Relaxed structures: CaGeN

In CaGeN, every N atom was replaced by C or O. Each began in the structure of CaGeN, and the atoms and the lattice relaxed within its symmetry.

CaGeN (P4/nmm), relaxed in SCAN (VASP):
{"group": "P4/nmm", "origin": 2, "cell": {"a": 3.638, "c": 7.197}, "sites": [["Ca", "2c", 0.25, 0.25, 0.8439], ["Ge", "2c", 0.25, 0.25, 0.431], ["N", "2c", 0.25, 0.25, 0.1753]]}

CaGeN (P4/nmm), relaxed in LDA (SIESTA):
{"group": "P4/nmm", "origin": 2, "cell": {"a": 3.575, "c": 7.114}, "sites": [["Ca", "2c", 0.25, 0.25, 0.8463], ["Ge", "2c", 0.25, 0.25, 0.4328], ["N", "2c", 0.25, 0.25, 0.1727]]}

CaGeC (P4/nmm), relaxed in PBEsol (our DFT code):
{"group": "P4/nmm", "origin": 2, "cell": {"a": 3.7, "c": 7.549}, "sites": [["C", "2c", 0.25, 0.25, 0.1781], ["Ca", "2c", 0.25, 0.25, 0.842], ["Ge", "2c", 0.25, 0.25, 0.4191]]}

CaGeC (P4/nmm), relaxed in SCAN (VASP):
{"group": "P4/nmm", "origin": 2, "cell": {"a": 3.777, "c": 7.577}, "sites": [["C", "2c", 0.25, 0.25, 0.1788], ["Ca", "2c", 0.25, 0.25, 0.8397], ["Ge", "2c", 0.25, 0.25, 0.4168]]}

CaGeC (P4/nmm), relaxed in LDA (SIESTA):
{"group": "P4/nmm", "origin": 2, "cell": {"a": 3.662, "c": 7.482}, "sites": [["C", "2c", 0.25, 0.25, 0.1768], ["Ca", "2c", 0.25, 0.25, 0.8419], ["Ge", "2c", 0.25, 0.25, 0.4214]]}

CaGeO (P4/nmm), unstable to distortion according to a learned potential, relaxed in PBEsol (our DFT code):
{"group": "P4/nmm", "origin": 2, "cell": {"a": 3.339, "c": 8.657}, "sites": [["Ca", "2c", 0.25, 0.25, 0.8588], ["Ge", "2c", 0.25, 0.25, 0.4248], ["O", "2c", 0.25, 0.25, 0.1269]]}

CaGeO (P4/nmm), unstable to distortion according to a learned potential, relaxed in SCAN (VASP):
{"group": "P4/nmm", "origin": 2, "cell": {"a": 3.346, "c": 8.855}, "sites": [["Ca", "2c", 0.25, 0.25, 0.8609], ["Ge", "2c", 0.25, 0.25, 0.4297], ["O", "2c", 0.25, 0.25, 0.1254]]}

CaGeO (P4/nmm), unstable to distortion according to a learned potential, relaxed in LDA (SIESTA):
{"group": "P4/nmm", "origin": 2, "cell": {"a": 3.313, "c": 8.551}, "sites": [["Ca", "2c", 0.25, 0.25, 0.8587], ["Ge", "2c", 0.25, 0.25, 0.4226], ["O", "2c", 0.25, 0.25, 0.1266]]}

CaGeO (P4/nmm), held on the lattice of CaGeN, relaxed in r2SCAN (our DFT code):
{"group": "P4/nmm", "origin": 2, "cell": {"a": 3.643, "c": 7.172}, "sites": [["Ca", "2c", 0.25, 0.25, 0.8395], ["Ge", "2c", 0.25, 0.25, 0.4411], ["O", "2c", 0.25, 0.25, 0.1433]]}

CaGeO (P4/nmm), held on the lattice of CaGeN, relaxed in PBEsol (our DFT code):
{"group": "P4/nmm", "origin": 2, "cell": {"a": 3.613, "c": 7.149}, "sites": [["Ca", "2c", 0.25, 0.25, 0.839], ["Ge", "2c", 0.25, 0.25, 0.4382], ["O", "2c", 0.25, 0.25, 0.1416]]}

CaGeO (P4/nmm), held on the lattice of CaGeN, relaxed in SCAN (VASP):
{"group": "P4/nmm", "origin": 2, "cell": {"a": 3.638, "c": 7.197}, "sites": [["Ca", "2c", 0.25, 0.25, 0.8388], ["Ge", "2c", 0.25, 0.25, 0.4389], ["O", "2c", 0.25, 0.25, 0.1422]]}

CaGeO (P4/nmm), held on the lattice of CaGeN, relaxed in LDA (SIESTA):
{"group": "P4/nmm", "origin": 2, "cell": {"a": 3.575, "c": 7.114}, "sites": [["Ca", "2c", 0.25, 0.25, 0.8396], ["Ge", "2c", 0.25, 0.25, 0.4399], ["O", "2c", 0.25, 0.25, 0.1402]]}
